Relaxed point defects in InAl3N4 (P-43m)

Each is one defect in a periodic cell, named by the atoms that it adds and removes. Nearby atoms may have rearranged, and its site needn't be the most stable one. Unless it was free, the lattice is the bulk crystal's, which may come from another functional.

N in place of one Al atom (Al26In9N37, charge +3, atomic moments summing to 0.7 μB), loosely relaxed in r2SCAN:
72
Lattice="0 -4.5233 -9.0466 -9.0466 0 4.5233 -4.5233 9.0466 0" pbc="T T T"
N -3.284 1.152 -7.822
N -5.742 3.271 -7.839
Al -6.866 4.429 -6.887
Al -4.577 -2.269 -6.781
Al -4.533 2.21 -6.787
Al -2.3 -0.018 -6.709
N -1.065 -3.17 -6.014
N -7.883 -1.204 -5.769
N -5.816 -3.288 -5.686
N -3.337 -1.239 -5.748
N -5.767 1.208 -5.748
N -7.824 3.329 -5.722
N -3.339 3.262 -5.733
Al -6.818 -2.135 -4.573
In -4.488 4.557 -4.564
Al -2.298 -2.197 -4.53
In -9.028 -0.038 -4.48
In -4.557 0.004 -4.528
Al -11.316 2.239 -4.5
Al -2.266 2.236 -4.518
Al -6.778 2.276 -4.531
In -9.081 4.534 -4.517
N -5.721 3.348 -3.351
N -7.81 5.747 -3.358
N -5.789 -1.226 -3.307
N -1.209 -1.245 -3.335
N -7.844 1.235 -3.303
N -3.311 1.197 -3.314
N -10.328 3.344 -3.291
N -10.121 -1.501 -3.165
N -8.289 -3.07 -3.067
N -9.445 -2.55 -2.544
Al -4.541 -2.275 -2.287
Al -2.287 -0.037 -2.292
Al -6.715 0.1 -2.285
Al -9.062 2.281 -2.261
Al -4.498 2.291 -2.287
Al -6.782 4.53 -2.282
Al -4.529 6.764 -2.263
Al -11.323 4.466 -2.139
N -3.329 -1.236 -1.235
N -10.267 1.192 -1.24
N -1.224 1.188 -1.241
N -5.702 1.289 -1.23
N -7.834 3.316 -1.243
N -3.278 3.305 -1.203
N -10.298 5.738 -1.235
N -5.742 5.735 -1.228
N -7.506 -0.986 -0.989
Al -2.344 2.144 -0.079
In -4.588 8.976 -0.057
In -9.061 0.003 -0.002
In -4.575 -0.025 -0.03
Al -6.792 2.28 -0.013
In -9.046 4.508 -0.007
In -4.549 4.502 -0.002
Al -6.813 6.749 -0.03
Al -11.222 6.766 0.088
N -7.829 1.212 1.206
N -3.336 1.198 1.218
N -10.282 3.295 1.202
N -5.765 3.301 1.227
N -12.341 5.745 1.223
N -7.851 5.747 1.212
N -10.231 7.833 1.295
Al -9.065 2.255 2.227
Al -6.806 4.53 2.242
Al -6.798 0.006 2.274
Al -11.289 4.511 2.274
Al -9.033 6.768 2.299
N -12.348 7.821 3.325
N -10.258 5.707 3.359

N in place of one Al atom (Al26In9N37, charge +1, atomic moments summing to 0.7 μB), loosely relaxed in r2SCAN:
72
Lattice="0 -4.5233 -9.0466 -9.0466 0 4.5233 -4.5233 9.0466 0" pbc="T T T"
N -3.275 1.149 -7.817
N -5.751 3.249 -7.849
Al -6.825 4.465 -6.879
Al -4.577 -2.281 -6.775
Al -4.529 2.217 -6.787
Al -2.253 -0.046 -6.729
N -1.097 -3.227 -6.014
N -3.322 -1.247 -5.756
N -5.827 -3.284 -5.671
N -7.882 -1.204 -5.739
N -5.761 1.205 -5.744
N -7.811 3.332 -5.727
N -3.336 3.284 -5.743
Al -2.247 -2.22 -4.563
In -4.495 4.587 -4.575
Al -6.87 -2.176 -4.495
In -4.547 -0.013 -4.529
Al -11.319 2.25 -4.502
Al -2.266 2.245 -4.53
Al -6.775 2.275 -4.524
In -9.075 4.533 -4.522
In -9.044 -0.045 -4.444
N -5.713 3.351 -3.35
N -7.796 5.748 -3.365
N -5.772 -1.218 -3.306
N -1.207 -1.237 -3.337
N -7.841 1.247 -3.302
N -3.312 1.203 -3.326
N -10.338 3.362 -3.288
N -8.215 -3.155 -3.151
N -10.152 -1.499 -3.214
N -9.332 -2.467 -2.459
Al -4.537 -2.269 -2.29
Al -2.28 -0.033 -2.298
Al -9.069 2.287 -2.26
Al -4.495 2.288 -2.283
Al -6.778 4.529 -2.284
Al -4.525 6.774 -2.266
Al -6.768 0.048 -2.234
Al -11.378 4.547 -2.182
N -1.241 1.18 -1.254
N -3.325 -1.237 -1.236
N -10.266 1.2 -1.233
N -5.707 1.293 -1.238
N -7.836 3.322 -1.237
N -3.27 3.302 -1.196
N -10.283 5.746 -1.234
N -5.741 5.731 -1.226
N -7.617 -1.07 -1.078
In -9.006 -0.019 -0.029
In -4.596 -0.033 -0.034
Al -2.307 2.151 -0.04
Al -6.798 2.27 -0.008
In -9.064 4.521 -0.009
In -4.54 4.497 0.002
Al -11.281 6.821 0.032
Al -6.812 6.751 -0.022
In -4.582 9.009 -0.027
N -7.836 1.237 1.23
N -3.36 1.183 1.209
N -10.285 3.3 1.206
N -5.764 3.3 1.232
N -12.337 5.746 1.226
N -7.85 5.735 1.219
N -10.24 7.825 1.299
Al -9.069 2.256 2.244
Al -6.808 0.008 2.276
Al -11.292 4.52 2.275
Al -6.812 4.519 2.261
Al -9.034 6.774 2.297
N -12.363 7.821 3.327
N -10.252 5.713 3.365

N in place of one Al atom (Al26In9N37, charge -1, atomic moments summing to 0.7 μB), loosely relaxed in r2SCAN:
72
Lattice="0 -4.5233 -9.0466 -9.0466 0 4.5233 -4.5233 9.0466 0" pbc="T T T"
N -5.746 3.31 -7.854
N -3.315 1.218 -7.827
N -1.387 -1.384 -7.709
Al -6.866 4.494 -6.891
Al -4.547 -2.267 -6.812
Al -6.783 -0.008 -6.769
Al -4.529 2.283 -6.797
Al -2.332 0.032 -6.718
N -0.928 -1.903 -6.435
N -1.392 -3.178 -5.918
N -5.712 -3.312 -5.789
N -5.744 1.24 -5.756
N -3.297 3.315 -5.759
N -7.823 -1.233 -5.719
N -3.395 -1.187 -5.734
N -7.798 3.316 -5.732
In -4.503 4.676 -4.681
In -8.98 -4.481 -4.478
Al -6.745 -2.297 -4.517
Al -2.345 -2.19 -4.509
In -4.552 0.05 -4.505
Al -11.285 2.244 -4.519
Al -6.763 2.28 -4.53
In -9.074 4.52 -4.534
In -9.026 -0.145 -4.377
N -7.619 -3.426 -3.412
N -5.691 3.386 -3.39
N -5.701 -1.211 -3.322
N -1.219 -1.23 -3.325
N -7.789 1.198 -3.307
N -3.275 1.237 -3.318
N -10.207 3.24 -3.305
N -7.834 5.738 -3.323
Al -2.247 -0.007 -2.273
Al -9.009 2.232 -2.264
Al -4.478 2.326 -2.308
Al -11.256 4.516 -2.294
Al -6.768 4.53 -2.295
Al -9.057 6.775 -2.264
Al -4.51 6.784 -2.273
Al -6.7 0.02 -2.247
N -5.664 1.319 -1.262
N -3.306 -1.221 -1.23
N -10.252 1.205 -1.222
N -1.21 1.195 -1.221
N -7.793 3.295 -1.244
N -3.269 3.323 -1.215
N -10.208 5.7 -1.201
N -5.739 5.741 -1.235
N -7.451 -1.039 -1.024
In -8.991 -0.103 -0.093
In -4.625 -0.051 -0.043
Al -6.771 2.247 -0.012
Al -2.328 2.161 -0.044
Al -11.283 2.273 -0.01
In -8.999 4.496 0.002
In -4.529 4.522 -0.007
Al -11.218 6.78 0.031
Al -6.783 6.784 -0.016
N -7.823 1.21 1.213
N -3.385 1.181 1.16
N -10.24 3.294 1.218
N -5.752 3.316 1.211
N -12.332 5.733 1.207
N -7.801 5.729 1.226
N -10.192 7.775 1.32
Al -6.776 -0.023 2.259
Al -9.024 2.236 2.259
Al -11.27 4.517 2.263
Al -9.001 6.736 2.32
N -12.343 7.791 3.298
N -10.214 5.657 3.379

N in place of one Al atom (Al26In9N37, charge -3, atomic moments summing to 0.7 μB), loosely relaxed in r2SCAN:
72
Lattice="0 -4.5233 -9.0466 -9.0466 0 4.5233 -4.5233 9.0466 0" pbc="T T T"
N -1.697 -1.075 -8.149
N -3.324 1.285 -7.789
N -5.759 3.294 -7.828
Al -4.461 -2.274 -6.815
Al -6.757 -0.025 -6.774
Al -4.53 2.297 -6.764
Al -6.833 4.488 -6.783
Al -2.251 0.03 -6.724
N -5.667 -3.315 -5.798
N -7.8 -1.255 -5.733
N -3.324 -1.203 -5.723
N -5.738 1.219 -5.735
N -7.843 3.231 -5.725
N -3.3 3.315 -5.711
N -6.002 5.602 -5.646
In -4.544 4.64 -4.622
Al -6.725 -2.316 -4.526
Al -2.292 -2.296 -4.53
In -8.993 -0.092 -4.457
In -4.524 0.004 -4.515
Al -11.289 2.258 -4.504
Al -6.775 2.268 -4.511
In -9.033 4.504 -4.525
In -13.539 4.572 -4.436
N -7.56 -3.481 -3.445
N -5.708 -1.226 -3.312
N -1.217 -1.249 -3.326
N -7.78 1.207 -3.288
N -3.293 1.211 -3.301
N -10.192 3.236 -3.291
N -5.727 3.321 -3.337
N -7.866 5.727 -3.253
N -9.718 -1.069 -2.593
Al -2.249 -0.046 -2.284
Al -4.539 2.286 -2.313
Al -11.257 4.488 -2.266
Al -6.764 4.516 -2.27
Al -4.508 6.781 -2.263
Al -6.733 -0.011 -2.235
Al -9.002 2.234 -2.239
Al -9.072 6.755 -2.237
N -3.357 3.302 -1.297
N -3.309 -1.241 -1.216
N -1.215 1.162 -1.247
N -10.255 1.298 -1.154
N -5.679 1.272 -1.235
N -7.781 3.287 -1.206
N -10.225 5.686 -1.166
N -5.725 5.732 -1.211
N -7.436 -1.045 -0.966
In -9.027 -0.121 -0.137
Al -2.385 2.152 -0.144
In -4.613 -0.069 -0.016
Al -6.755 2.231 0.009
Al -11.301 2.289 0.035
In -9.007 4.473 0.019
In -4.46 4.527 0.023
Al -6.774 6.772 0.003
Al -11.238 6.761 0.068
N -3.34 1.148 1.152
N -7.823 1.199 1.22
N -5.708 3.303 1.22
N -12.339 5.722 1.234
N -7.8 5.705 1.231
N -10.245 3.299 1.263
N -10.195 7.767 1.328
Al -6.77 -0.025 2.267
Al -9.025 2.217 2.262
Al -11.302 4.512 2.282
Al -9.022 6.72 2.318
N -10.246 5.691 3.347
N -12.356 7.809 3.31

N in place of one In atom (Al27In8N37, charge +2), loosely relaxed in r2SCAN:
72
Lattice="0 -4.5233 -9.0466 -9.0466 0 4.5233 -4.5233 9.0466 0" pbc="T T T"
N -5.438 3.597 -8.123
N -3.288 1.213 -7.834
Al -4.523 -2.25 -6.795
Al -2.253 0.004 -6.776
Al -4.418 2.306 -6.815
Al -6.733 4.601 -6.834
N -5.736 -3.305 -5.763
N -7.825 -1.167 -5.77
N -5.693 1.287 -5.809
N -7.751 3.335 -5.819
N -3.305 -1.215 -5.743
N -3.279 3.303 -5.694
N -5.735 5.741 -5.732
Al -6.826 -2.287 -4.631
In -9.009 4.519 -4.564
Al -2.272 -2.267 -4.523
In -9.069 0.045 -4.542
In -4.528 0.007 -4.521
Al -6.746 2.286 -4.55
N -13.556 4.523 -4.525
In -4.509 4.544 -4.482
Al -11.337 2.315 -4.449
N -8.13 -3.611 -3.621
N -5.81 -1.283 -3.357
N -10.262 -1.206 -3.314
N -1.216 -1.234 -3.312
N -7.813 1.235 -3.343
N -10.235 3.316 -3.316
N -5.708 3.29 -3.288
N -7.831 5.731 -3.306
N -3.24 1.171 -3.241
Al -9.124 -2.308 -2.316
Al -6.807 -0.023 -2.303
Al -9.024 2.264 -2.266
Al -11.334 4.437 -2.29
Al -6.783 4.506 -2.262
Al -9.09 6.752 -2.289
Al -2.233 -0.1 -2.221
Al -4.497 2.225 -2.242
Al -4.599 6.816 -2.213
N -7.857 -1.294 -1.299
N -10.347 5.716 -1.254
N -3.354 -1.241 -1.225
N -10.251 1.223 -1.22
N -5.758 1.187 -1.238
N -3.228 3.233 -1.193
N -7.834 3.314 -1.212
N -5.732 5.717 -1.211
N -0.919 0.92 -0.929
Al -6.758 6.815 -0.087
In -9.041 -0.037 -0.039
In -4.567 -0.014 0.018
Al -11.272 2.239 0.041
Al -6.786 2.26 -0.022
In -9.057 4.536 0.006
In -4.486 4.489 -0.009
Al -11.355 6.778 0.002
Al -2.213 2.212 0.071
N -7.841 1.211 1.188
N -3.316 1.212 1.21
N -5.744 3.306 1.205
N -7.799 5.823 1.187
N -10.239 3.278 1.294
N -12.37 5.79 1.304
N -10.356 7.845 1.262
Al -6.759 4.57 2.224
Al -6.836 0.078 2.287
Al -8.964 2.238 2.287
Al -11.3 4.532 2.304
Al -9.052 6.834 2.251
N -10.312 5.835 3.318
N -12.647 8.129 3.602

N in place of one In atom (Al27In8N37, charge -2), loosely relaxed in r2SCAN:
72
Lattice="0 -4.5233 -9.0466 -9.0466 0 4.5233 -4.5233 9.0466 0" pbc="T T T"
N -3.302 1.205 -7.817
N -5.764 3.283 -7.81
Al -4.516 -2.263 -6.785
Al -2.274 0.006 -6.774
Al -4.556 2.304 -6.845
Al -6.746 4.482 -6.838
N -5.712 -3.303 -5.762
N -7.809 -1.157 -5.771
N -3.303 -1.216 -5.726
N -5.732 1.212 -5.731
N -7.845 3.29 -5.733
N -3.307 3.282 -5.742
N -5.767 5.734 -5.733
N -8.534 -3.905 -4.767
Al -6.85 -2.306 -4.617
Al -2.262 -2.264 -4.508
In -9.052 -0.013 -4.527
In -4.525 -0.001 -4.499
Al -11.345 2.266 -4.54
Al -6.788 2.253 -4.533
Al -2.254 2.253 -4.507
In -9.056 4.515 -4.535
In -4.531 4.508 -4.536
N -7.936 -3.307 -3.434
N -10.283 -1.205 -3.288
N -5.768 -1.249 -3.328
N -1.212 -1.228 -3.289
N -7.838 1.209 -3.301
N -3.274 1.199 -3.27
N -10.277 3.292 -3.311
N -5.743 3.287 -3.299
N -7.837 5.729 -3.304
Al -9.1 -2.296 -2.29
Al -4.539 -2.268 -2.272
Al -6.794 -0.029 -2.276
Al -4.514 2.244 -2.251
Al -9.057 2.259 -2.263
Al -11.385 4.491 -2.327
Al -6.785 4.52 -2.256
Al -2.183 -0.003 -2.17
Al -4.502 6.805 -2.21
N -10.318 5.719 -1.27
N -7.852 -1.257 -1.243
N -3.315 -1.228 -1.227
N -10.261 1.212 -1.212
N -5.751 1.201 -1.225
N -7.836 3.301 -1.223
N -3.306 3.29 -1.206
N -5.751 5.73 -1.228
N -1.173 1.26 -1.138
In -9.041 -0.018 0.008
In -4.523 -0.012 0.014
Al -2.244 2.237 0.026
Al -6.789 2.254 0.001
In -9.075 4.521 -0.009
In -4.519 4.537 -0.006
Al -11.323 6.767 -0.001
Al -6.733 6.836 0.019
N -7.819 1.212 1.203
N -3.314 1.219 1.229
N -10.25 3.279 1.231
N -5.738 3.306 1.212
N -12.359 5.71 1.207
N -7.847 5.74 1.19
N -10.28 7.821 1.205
Al -6.78 4.555 2.243
Al -6.86 -0.003 2.345
Al -8.994 2.207 2.344
Al -11.301 4.502 2.264
Al -9.06 6.779 2.251
N -10.257 5.716 3.305
N -12.295 7.744 3.274

N in place of one In atom (Al27In8N37, charge -4), loosely relaxed in r2SCAN:
72
Lattice="0 -4.5233 -9.0466 -9.0466 0 4.5233 -4.5233 9.0466 0" pbc="T T T"
N -3.275 1.228 -7.825
N -5.081 3.956 -7.363
Al -4.514 -2.241 -6.796
Al -2.247 0 -6.791
Al -4.473 2.353 -6.806
Al -6.687 4.57 -6.809
N -5.729 -3.282 -5.775
N -7.796 -1.194 -5.77
N -5.731 1.237 -5.787
N -7.815 3.317 -5.774
N -3.322 -1.182 -5.733
N -3.153 3.275 -5.647
N -5.758 5.892 -5.647
Al -11.355 2.321 -4.565
Al -6.767 2.271 -4.58
In -9.073 4.509 -4.57
In -4.527 4.512 -4.624
Al -6.807 -2.268 -4.529
Al -2.276 -2.206 -4.472
In -9.04 -0.016 -4.549
In -4.519 0.066 -4.526
N -5.732 -1.163 -3.35
N -7.721 -3.195 -3.291
N -10.257 -1.203 -3.306
N -1.232 -1.192 -3.265
N -7.821 1.226 -3.332
N -3.288 1.219 -3.28
N -10.262 3.293 -3.323
N -5.732 3.282 -3.347
N -7.871 5.728 -3.329
Al -9.021 -2.332 -2.328
Al -4.592 -2.265 -2.311
Al -6.772 0.008 -2.273
Al -9.064 2.249 -2.285
Al -4.501 2.279 -2.262
Al -11.4 4.532 -2.343
Al -6.801 4.48 -2.329
Al -2.197 0.019 -2.159
Al -4.51 6.831 -2.215
N -3.389 -1.238 -1.316
N -5.772 5.664 -1.335
N -7.805 -1.19 -1.217
N -10.235 1.189 -1.206
N -5.722 1.23 -1.215
N -1.228 1.247 -1.208
N -7.837 3.278 -1.247
N -3.316 3.34 -1.208
N -10.274 5.735 -1.236
Al -6.867 6.706 -0.171
In -9.029 -0.036 0.026
In -4.465 -0.01 0.009
Al -2.199 2.231 -0.019
Al -6.782 2.261 -0.001
In -9.11 4.474 -0.041
In -4.536 4.595 -0.007
Al -11.304 6.783 -0.013
Al -11.251 2.24 0.06
N -5.941 7.64 0.904
N -7.883 5.682 1.147
N -7.816 1.227 1.215
N -3.291 1.254 1.227
N -5.731 3.321 1.194
N -12.356 5.729 1.188
N -10.249 7.841 1.198
N -10.234 3.288 1.261
Al -6.785 4.552 2.214
Al -9.024 6.784 2.213
Al -6.834 -0.024 2.312
Al -9.048 2.2 2.342
Al -11.305 4.533 2.251
N -10.241 5.745 3.289
N -12.333 7.804 3.274

N in place of one In atom (Al27In8N37, charge +1, atomic moments summing to 0.7 μB), loosely relaxed in r2SCAN:
72
Lattice="0 -4.5233 -9.0466 -9.0466 0 4.5233 -4.5233 9.0466 0" pbc="T T T"
N -5.409 3.561 -7.959
N -3.276 1.203 -7.821
Al -4.523 -2.264 -6.794
Al -2.25 -0.011 -6.771
Al -4.424 2.285 -6.785
Al -6.729 4.595 -6.815
N -5.739 -3.328 -5.759
N -7.834 -1.206 -5.772
N -5.713 1.265 -5.796
N -7.763 3.331 -5.811
N -3.31 -1.227 -5.737
N -3.278 3.29 -5.683
N -5.744 5.748 -5.709
Al -6.833 -2.318 -4.621
Al -2.267 -2.255 -4.504
In -9.057 0.011 -4.54
In -4.552 -0.013 -4.533
Al -11.307 2.278 -4.488
Al -6.759 2.282 -4.549
In -9.014 4.512 -4.549
In -4.507 4.541 -4.485
N -13.495 4.532 -4.245
N -8.11 -3.685 -3.48
N -5.819 -1.297 -3.35
N -10.268 -1.229 -3.32
N -1.22 -1.221 -3.297
N -7.815 1.224 -3.341
N -3.31 1.193 -3.295
N -10.228 3.296 -3.305
N -5.738 3.308 -3.3
N -7.832 5.737 -3.302
Al -9.129 -2.303 -2.28
Al -6.808 -0.026 -2.299
Al -2.254 -0.019 -2.255
Al -9.018 2.254 -2.258
Al -4.526 2.252 -2.26
Al -11.308 4.42 -2.25
Al -6.78 4.528 -2.254
Al -9.073 6.762 -2.281
Al -4.544 6.841 -2.202
N -7.851 -1.29 -1.291
N -10.321 5.721 -1.26
N -3.33 -1.215 -1.233
N -10.246 1.212 -1.219
N -5.762 1.19 -1.244
N -1.241 1.241 -1.24
N -7.82 3.313 -1.21
N -3.297 3.304 -1.226
N -5.729 5.75 -1.213
Al -6.716 6.862 -0.064
In -9.039 -0.038 -0.019
In -4.551 -0.003 0.009
Al -11.283 2.239 0.03
Al -6.786 2.248 -0.009
Al -2.261 2.254 -0.004
In -4.51 4.521 0.003
In -9.029 4.557 -0.002
Al -11.333 6.774 -0.007
N -7.837 1.203 1.2
N -3.305 1.218 1.203
N -10.25 3.321 1.229
N -5.743 3.298 1.211
N -7.767 5.824 1.184
N -10.317 7.83 1.234
N -12.362 5.79 1.266
Al -6.765 4.549 2.233
Al -9.035 6.816 2.239
Al -6.838 0.014 2.296
Al -9.032 2.246 2.253
Al -11.301 4.543 2.269
N -10.265 5.789 3.299
N -12.428 7.918 3.471

N in place of one In atom (Al27In8N37, charge -1, atomic moments summing to 0.7 μB), loosely relaxed in r2SCAN:
72
Lattice="0 -4.5233 -9.0466 -9.0466 0 4.5233 -4.5233 9.0466 0" pbc="T T T"
N -3.313 1.205 -7.821
N -5.746 3.303 -7.83
Al -4.526 -2.266 -6.777
Al -2.292 0.026 -6.759
Al -4.556 2.303 -6.847
Al -6.75 4.467 -6.826
N -5.739 -3.31 -5.757
N -7.798 -1.117 -5.774
N -3.311 -1.216 -5.715
N -5.718 1.219 -5.722
N -7.844 3.28 -5.731
N -3.309 3.281 -5.742
N -5.772 5.726 -5.728
N -8.619 -3.635 -4.946
Al -6.825 -2.254 -4.629
Al -2.266 -2.272 -4.504
In -9.059 0.012 -4.52
In -4.509 0.011 -4.481
Al -6.784 2.249 -4.522
Al -11.367 2.267 -4.547
In -9.056 4.512 -4.539
In -4.538 4.499 -4.531
N -8.111 -3.306 -3.582
N -5.776 -1.254 -3.326
N -10.297 -1.167 -3.27
N -1.191 -1.243 -3.288
N -7.838 1.212 -3.293
N -10.287 3.288 -3.328
N -5.725 3.27 -3.285
N -7.835 5.721 -3.301
N -3.219 1.185 -3.224
Al -11.404 4.462 -2.361
Al -9.149 -2.277 -2.289
Al -6.803 -0.029 -2.272
Al -9.064 2.261 -2.265
Al -6.782 4.506 -2.253
Al -9.062 6.768 -2.278
Al -2.152 -0.061 -2.164
Al -4.497 2.227 -2.234
Al -4.497 6.773 -2.212
N -7.863 -1.279 -1.262
N -10.351 5.709 -1.302
N -3.306 -1.236 -1.219
N -10.264 1.217 -1.206
N -5.746 1.188 -1.223
N -3.254 3.241 -1.189
N -7.843 3.296 -1.223
N -5.742 5.707 -1.224
N -0.94 1.219 -0.944
In -9.041 -0.023 -0.006
In -4.53 -0.025 0.023
Al -11.289 2.253 0.02
Al -6.786 2.252 -0.007
In -9.081 4.528 -0.026
In -4.501 4.512 -0.009
Al -11.339 6.752 -0.007
Al -6.723 6.821 0.022
Al -2.23 2.247 0.098
N -7.82 1.204 1.195
N -3.316 1.206 1.241
N -10.236 3.268 1.247
N -5.738 3.303 1.209
N -12.354 5.686 1.212
N -7.85 5.745 1.182
N -10.297 7.809 1.205
Al -6.765 4.575 2.234
Al -6.878 -0.021 2.342
Al -8.94 2.27 2.293
Al -11.292 4.495 2.273
Al -9.066 6.775 2.252
N -10.27 5.722 3.305
N -12.351 7.758 3.294

N in place of one In atom (Al27In8N37, charge -3, atomic moments summing to 0.7 μB), loosely relaxed in r2SCAN:
72
Lattice="0 -4.5233 -9.0466 -9.0466 0 4.5233 -4.5233 9.0466 0" pbc="T T T"
N -3.238 1.169 -7.828
N -5.237 3.584 -7.369
Al -4.544 -2.223 -6.774
Al -2.217 -0.037 -6.778
Al -6.735 4.615 -6.833
Al -4.31 2.213 -6.686
N -5.746 -3.29 -5.754
N -7.804 -1.203 -5.758
N -5.701 1.213 -5.774
N -7.805 3.328 -5.776
N -3.314 -1.193 -5.718
N -5.749 5.851 -5.7
N -3.168 3.288 -5.644
Al -11.344 2.312 -4.56
Al -6.759 2.278 -4.581
In -9.067 4.509 -4.563
In -4.511 4.544 -4.6
Al -6.855 -2.316 -4.513
Al -2.263 -2.227 -4.491
In -9.038 -0.005 -4.543
In -4.522 0.012 -4.487
N -5.72 3.301 -3.355
N -7.798 -3.283 -3.28
N -10.235 -1.213 -3.307
N -5.775 -1.204 -3.344
N -1.221 -1.211 -3.277
N -7.809 1.235 -3.336
N -3.291 1.224 -3.298
N -10.255 3.29 -3.312
N -7.853 5.724 -3.328
Al -9.002 -2.3 -2.312
Al -4.594 -2.27 -2.323
Al -6.773 0.011 -2.271
Al -9.046 2.253 -2.281
Al -4.497 2.28 -2.272
Al -11.361 4.534 -2.319
Al -6.785 4.492 -2.318
Al -2.201 0.024 -2.185
Al -4.49 6.835 -2.221
N -3.413 -1.221 -1.351
N -5.75 5.691 -1.291
N -7.804 -1.189 -1.215
N -10.23 1.197 -1.205
N -5.721 1.237 -1.226
N -1.239 1.259 -1.234
N -7.819 3.29 -1.243
N -3.305 3.345 -1.23
N -10.261 5.735 -1.231
Al -6.901 6.727 -0.221
In -9.024 -0.025 0.033
In -4.452 0.02 0.01
Al -2.204 2.239 -0.027
Al -6.779 2.256 0
In -9.067 4.497 -0.029
In -4.519 4.547 -0.004
Al -11.289 6.795 -0.012
Al -11.238 2.247 0.065
N -6.218 8.074 0.727
N -7.811 1.225 1.219
N -3.338 1.334 1.229
N -10.218 3.312 1.246
N -5.749 3.326 1.202
N -12.343 5.743 1.188
N -7.82 5.727 1.161
N -10.234 7.847 1.195
Al -11.292 4.543 2.247
Al -6.779 4.534 2.237
Al -9.017 6.802 2.222
Al -6.834 -0.028 2.315
Al -9.049 2.208 2.332
N -10.227 5.753 3.284
N -12.332 7.799 3.289

Al in place of one N atom (Al28In9N35, charge +2, atomic moments summing to 0.8 μB), loosely relaxed in r2SCAN:
72
Lattice="0 -4.5233 -9.0466 -9.0466 0 4.5233 -4.5233 9.0466 0" pbc="T T T"
N -3.346 1.257 -7.845
N -5.693 3.373 -7.834
Al -4.445 -2.244 -6.867
Al -2.335 0.079 -6.786
Al -4.568 2.254 -6.799
Al -6.824 4.497 -6.798
N -5.639 -3.34 -5.901
N -7.856 -1.132 -5.909
N -5.772 1.206 -5.755
N -7.86 3.284 -5.758
N -3.32 -1.197 -5.72
N -5.895 5.712 -5.655
N -3.356 3.15 -5.634
Al -6.684 -2.169 -4.964
In -9.057 -0.034 -4.556
Al -11.313 2.228 -4.564
Al -2.328 -2.254 -4.453
In -4.541 0.03 -4.521
Al -6.806 2.262 -4.546
In -9.075 4.507 -4.531
In -4.548 4.518 -4.534
Al -2.268 2.181 -4.447
In -8.804 -4.296 -4.294
N -5.83 -1.327 -3.316
N -1.219 -1.226 -3.29
N -10.419 -1.121 -3.349
N -7.822 1.174 -3.34
N -10.178 3.148 -3.339
N -5.76 3.284 -3.315
N -7.861 5.706 -3.286
N -3.313 1.153 -3.241
Al -7.116 -2.597 -2.59
Al -6.794 0.071 -2.279
Al -8.986 2.189 -2.258
Al -4.542 2.252 -2.269
Al -6.776 4.509 -2.259
Al -9.484 -2.163 -2.176
Al -2.218 -0.009 -2.201
Al -11.227 4.073 -2.163
Al -8.961 6.76 -2.25
Al -4.529 6.816 -2.211
N -7.85 -1.316 -1.305
N -3.325 3.288 -1.256
N -10.376 5.708 -1.305
N -3.31 -1.217 -1.217
N -10.256 1.202 -1.205
N -5.756 1.201 -1.22
N -1.142 1.218 -1.176
N -7.83 3.293 -1.22
N -5.748 5.749 -1.226
Al -2.278 2.256 -0.058
In -9.06 -0.018 0.019
In -4.529 -0.007 0.002
Al -6.776 2.261 0.003
In -9.032 4.505 0.008
In -4.51 4.531 -0.037
Al -6.738 6.835 -0.016
Al -11.344 6.744 0.095
N -7.832 5.797 1.148
N -7.823 1.197 1.191
N -3.273 1.21 1.168
N -10.283 3.296 1.195
N -5.721 3.316 1.194
N -12.393 5.732 1.24
N -10.281 7.8 1.189
Al -6.787 -0.027 2.231
Al -9.059 2.249 2.223
Al -6.776 4.587 2.164
Al -9.059 6.768 2.247
Al -11.326 4.501 2.251
N -10.276 5.712 3.267
N -12.343 7.885 3.351

Al in place of one N atom (Al28In9N35, charge +4), loosely relaxed in r2SCAN:
72
Lattice="0 -4.5233 -9.0466 -9.0466 0 4.5233 -4.5233 9.0466 0" pbc="T T T"
N -3.342 1.252 -7.85
N -5.7 3.355 -7.837
Al -4.439 -2.262 -6.875
Al -2.333 0.08 -6.803
Al -4.566 2.245 -6.805
Al -6.822 4.486 -6.807
N -5.657 -3.351 -5.86
N -7.872 -1.149 -5.872
N -5.769 1.198 -5.753
N -7.85 3.276 -5.769
N -3.302 -1.216 -5.734
N -3.364 3.185 -5.654
N -5.856 5.69 -5.675
Al -6.571 -2.053 -5.024
In -9.076 0.005 -4.57
In -4.488 0.055 -4.553
Al -11.325 2.23 -4.568
Al -6.801 2.264 -4.551
Al -2.318 -2.269 -4.457
In -9.041 4.493 -4.547
In -4.56 4.503 -4.495
In -8.907 -4.387 -4.385
Al -2.276 2.189 -4.444
N -5.843 -1.338 -3.354
N -10.379 -1.143 -3.361
N -7.837 1.188 -3.352
N -10.202 3.192 -3.351
N -1.221 -1.233 -3.299
N -5.767 3.269 -3.307
N -7.847 5.692 -3.299
N -3.317 1.161 -3.242
Al -7.023 -2.508 -2.511
Al -6.801 0.112 -2.293
Al -8.988 2.2 -2.267
Al -4.545 2.253 -2.258
Al -6.773 4.497 -2.254
Al -8.92 6.75 -2.262
Al -2.23 -0.016 -2.214
Al -4.542 6.801 -2.215
Al -9.534 -2.08 -2.087
Al -11.128 4.03 -2.061
N -7.882 -1.335 -1.338
N -10.388 5.688 -1.322
N -3.315 -1.223 -1.222
N -10.264 1.214 -1.219
N -5.762 1.195 -1.221
N -1.156 1.216 -1.185
N -7.837 3.289 -1.221
N -3.328 3.286 -1.244
N -5.755 5.741 -1.223
Al -2.287 2.25 -0.058
In -9.083 0.018 0.042
In -4.532 -0.01 -0.003
Al -6.777 2.258 0.005
In -9.004 4.485 0.037
In -4.524 4.521 -0.027
Al -6.75 6.817 -0.021
Al -11.354 6.739 0.129
N -7.822 1.199 1.197
N -3.273 1.197 1.169
N -10.289 3.299 1.198
N -5.734 3.305 1.22
N -12.401 5.726 1.245
N -7.843 5.795 1.158
N -10.289 7.806 1.184
Al -6.791 -0.026 2.232
Al -9.066 2.246 2.224
Al -6.784 4.592 2.169
Al -9.067 6.777 2.245
Al -11.335 4.5 2.262
N -10.289 5.727 3.261
N -12.351 7.883 3.344
